Relaxed surfaces of ZnVPO5 (C2/c)

Miller indices refer to the conventional cell with roughly a = 7.4 Å, b = 8.2 Å, c = 7.2 Å, beta = 118.0°. A slab's termination, or an adsorbate's site, needn't be the most stable one. Unless it was free, the lattice is the bulk crystal's, which may come from another functional.

A (100) slab with H added as an adsorbate (1 H, 40 O, 8 P, 8 V and 8 Zn atoms, net moment 1 μB), relaxed in r2SCAN+U with the first 18 atoms held:
65
Lattice="7.0744 0 0 0 8.0999 0 0 0 26.5299" pbc="T T F"
O 5.245 3.828 5.972
O 1.716 4.277 5.971
O 1.784 0.648 6.846
Zn 1.606 2.562 6.844
Zn 5.145 5.542 6.846
O 5.323 7.455 6.848
O 6.623 2.036 7.173
P 5.328 2.901 7.186
P 1.793 5.202 7.187
O 3.086 6.07 7.178
V 3.557 0.008 7.333
O 4.106 1.979 7.337
O 0.569 6.123 7.337
V 0.02 8.097 7.334
O 5.381 3.952 8.358
O 1.846 4.15 8.358
O 7.06 0.109 9.25
O 3.522 7.997 9.249
O 1.352 1.984 10.288
V 1.84 4.052 10.321
V 5.376 4.056 10.319
O 4.89 6.129 10.296
P 0.075 1.166 10.428
P 3.611 6.947 10.436
Zn 3.558 1.534 10.52
O 5.895 2.017 10.523
O 3.609 3.366 10.457
O 0.071 4.743 10.453
O 2.36 6.092 10.533
Zn 0.003 6.575 10.532
O 0.159 0.138 11.596
O 3.693 7.979 11.6
O 1.775 3.913 12.414
O 5.309 4.196 12.411
O 6.679 6.084 13.439
O 3.133 2.061 13.528
Zn 5.37 2.547 13.511
Zn 1.803 5.579 13.492
O 5.405 0.706 13.583
P 1.862 2.911 13.602
P 5.424 5.219 13.579
O 1.874 7.417 13.586
V 0.105 0.027 13.681
O 0.607 2.057 13.742
O 4.162 6.054 13.747
V 3.644 8.092 13.704
O 1.913 3.967 14.764
O 5.574 4.185 14.753
O 3.628 0.101 15.697
O 0.095 8.024 15.68
O 4.876 2.124 16.638
V 2.05 4.1 16.74
V 5.311 4.097 16.713
O 1.355 6.05 16.721
P 3.687 1.179 16.827
O 2.379 2.039 16.833
O 5.911 6.13 16.881
P 0.142 6.964 16.861
Zn 0.446 1.435 17.049
Zn 3.912 6.703 17.252
O 0.132 3.389 17.413
O 3.691 4.832 17.382
O 3.782 0.326 18.091
O 0.228 7.905 18.072
H 0.11 3.487 18.374

A (100) slab with H added as an adsorbate (1 H, 40 O, 8 P, 8 V and 8 Zn atoms, net moment 1 μB), relaxed in r2SCAN+U with the first 18 atoms held:
65
Lattice="7.0744 0 0 0 8.0999 0 0 0 26.5299" pbc="T T F"
O 5.245 3.828 5.972
O 1.716 4.277 5.971
O 1.784 0.648 6.846
Zn 1.606 2.562 6.844
Zn 5.145 5.542 6.846
O 5.323 7.455 6.848
O 6.623 2.036 7.173
P 5.328 2.901 7.186
P 1.793 5.202 7.187
O 3.086 6.07 7.178
V 3.557 0.008 7.333
O 4.106 1.979 7.337
O 0.569 6.123 7.337
V 0.02 8.097 7.334
O 5.381 3.952 8.358
O 1.846 4.15 8.358
O 7.06 0.109 9.25
O 3.522 7.997 9.249
O 1.336 1.994 10.287
V 1.831 4.051 10.312
V 5.369 4.054 10.338
O 4.88 6.121 10.299
P 0.069 1.171 10.421
P 3.605 6.943 10.425
O 5.875 2.005 10.508
O 3.601 3.373 10.456
O 0.062 4.741 10.45
O 2.348 6.097 10.531
Zn 0.011 6.573 10.528
Zn 3.62 1.543 10.55
O 0.154 0.142 11.592
O 3.691 7.975 11.593
O 1.762 3.928 12.4
O 5.32 4.168 12.453
O 3.12 2.029 13.428
O 6.665 6.1 13.414
Zn 1.841 5.584 13.466
V 0.093 0.025 13.645
V 3.65 0.012 13.647
O 5.41 0.737 13.596
P 1.879 2.893 13.555
P 5.418 5.221 13.596
O 1.868 7.42 13.628
O 0.603 2.07 13.722
Zn 5.524 2.582 13.7
O 4.148 6.065 13.72
O 1.998 3.924 14.738
O 5.581 4.263 14.822
O 3.629 0.123 15.641
O 7.07 8.001 15.668
O 1.355 6.04 16.544
O 5.08 2.012 16.708
V 2.025 3.977 16.668
P 0.292 7.089 16.841
P 3.857 1.115 16.854
V 5.503 4.085 16.909
Zn 3.287 6.634 16.922
O 2.585 1.992 16.995
O 3.61 4.807 17.227
O 6.053 6.242 17.266
Zn 0.502 1.631 17.418
O 0.348 3.457 17.359
H 5.457 6.846 17.772
O 4.001 0.067 17.984
O 0.604 7.965 18.049

A (100) slab with H added as an adsorbate (1 H, 40 O, 8 P, 8 V and 8 Zn atoms, net moment 1 μB), relaxed in r2SCAN+U with the first 18 atoms held:
65
Lattice="7.0744 0 0 0 8.0999 0 0 0 26.5299" pbc="T T F"
O 5.245 3.828 5.972
O 1.716 4.277 5.971
O 1.784 0.648 6.846
Zn 1.606 2.562 6.844
Zn 5.145 5.542 6.846
O 5.323 7.455 6.848
O 6.623 2.036 7.173
P 5.328 2.901 7.186
P 1.793 5.202 7.187
O 3.086 6.07 7.178
V 3.557 0.008 7.333
O 4.106 1.979 7.337
O 0.569 6.123 7.337
V 0.02 8.097 7.334
O 5.381 3.952 8.358
O 1.846 4.15 8.358
O 7.06 0.109 9.25
O 3.522 7.997 9.249
O 4.873 6.073 10.213
O 1.362 1.952 10.326
V 1.845 4.028 10.323
V 5.367 4.039 10.323
O 2.336 6.076 10.442
Zn 0.131 6.534 10.442
P 3.613 6.9 10.38
P 0.086 1.132 10.456
O 3.613 3.331 10.453
O 0.061 4.704 10.463
Zn 3.542 1.501 10.643
O 5.912 1.987 10.607
O 0.192 0.06 11.584
O 3.719 7.874 11.596
O 1.793 3.939 12.386
O 5.241 4.23 12.474
O 3.128 1.932 13.267
Zn 5.558 2.503 13.432
P 1.905 2.827 13.446
O 6.71 6.005 13.55
O 5.437 0.661 13.556
O 0.617 2.007 13.564
O 1.925 7.345 13.622
V 3.684 8.029 13.649
V 0.141 8.075 13.638
P 5.465 5.119 13.729
Zn 1.648 5.511 13.855
O 4.26 6.011 14.093
O 2.034 3.751 14.705
O 5.665 4.029 14.818
O 0.081 8.005 15.629
O 3.805 0.008 15.719
O 1.397 5.882 16.19
Zn 4.077 6.287 16.338
V 2.011 3.899 16.632
P 0.302 6.849 16.672
O 2.55 1.91 16.762
P 3.78 1.038 16.9
V 5.599 3.914 16.934
O 6.064 6.066 16.883
O 5.088 1.786 17.043
O 3.678 4.626 17.082
Zn 0.351 1.37 17.176
O 0.389 3.233 17.341
O 0.737 7.67 17.909
O 3.587 0.09 18.165
H 2.643 7.933 18.27

A (100) slab (40 O, 8 P, 8 V and 8 Zn atoms), relaxed in r2SCAN+U with the first 18 atoms held:
64
Lattice="7.0744 0 0 0 8.0999 0 0 0 26.5299" pbc="T T F"
O 5.245 3.828 5.972
O 1.716 4.277 5.971
O 1.784 0.648 6.846
Zn 1.606 2.562 6.844
Zn 5.145 5.542 6.846
O 5.323 7.455 6.848
O 6.623 2.036 7.173
P 5.328 2.901 7.186
P 1.793 5.202 7.187
O 3.086 6.07 7.178
V 3.557 0.008 7.333
O 4.106 1.979 7.337
O 0.569 6.123 7.337
V 0.02 8.097 7.334
O 5.381 3.952 8.358
O 1.846 4.15 8.358
O 7.06 0.109 9.25
O 3.522 7.997 9.249
O 1.345 1.987 10.294
V 1.838 4.049 10.32
V 5.375 4.057 10.319
O 4.884 6.121 10.295
P 0.073 1.162 10.433
P 3.61 6.944 10.432
Zn 3.578 1.531 10.533
O 5.889 2.014 10.526
O 3.607 3.366 10.467
O 0.069 4.74 10.462
O 2.353 6.091 10.524
Zn 0.041 6.574 10.532
O 0.156 0.134 11.597
O 3.689 7.972 11.597
O 1.777 3.922 12.43
O 5.318 4.184 12.429
O 3.119 2.043 13.501
Zn 5.426 2.524 13.491
Zn 1.895 5.581 13.496
O 6.655 6.065 13.502
O 5.401 0.69 13.559
P 1.86 2.894 13.595
P 5.398 5.211 13.594
O 1.864 7.416 13.563
V 0.095 0.007 13.707
O 0.589 2.068 13.735
O 4.124 6.036 13.73
V 3.632 8.099 13.708
O 1.948 3.947 14.778
O 5.484 4.158 14.777
O 3.626 0.101 15.668
O 0.087 8.004 15.668
O 4.901 2.075 16.686
V 5.451 4.047 16.693
V 1.914 4.058 16.694
O 1.365 6.032 16.691
P 3.68 1.153 16.839
O 5.922 6.084 16.849
P 0.14 6.952 16.839
O 2.385 2.019 16.852
Zn 0.326 1.492 17.179
O 0.149 3.406 17.179
O 3.685 4.7 17.179
Zn 3.863 6.613 17.181
O 3.764 0.228 18.054
O 0.218 7.879 18.054
